Relaxed crystal structures

V2Fe4BeSi (P4/mmm), relaxed in PBE:
{"group": "P4/mmm", "cell": {"a": 3.924, "c": 5.534}, "sites": [["Si", "1a", 0, 0, 0], ["Be", "1d", 0.5, 0.5, 0.5], ["V", "1b", 0, 0, 0.5], ["V", "1c", 0.5, 0.5, 0], ["Fe", "4i", 0, 0.5, 0.2527]]}
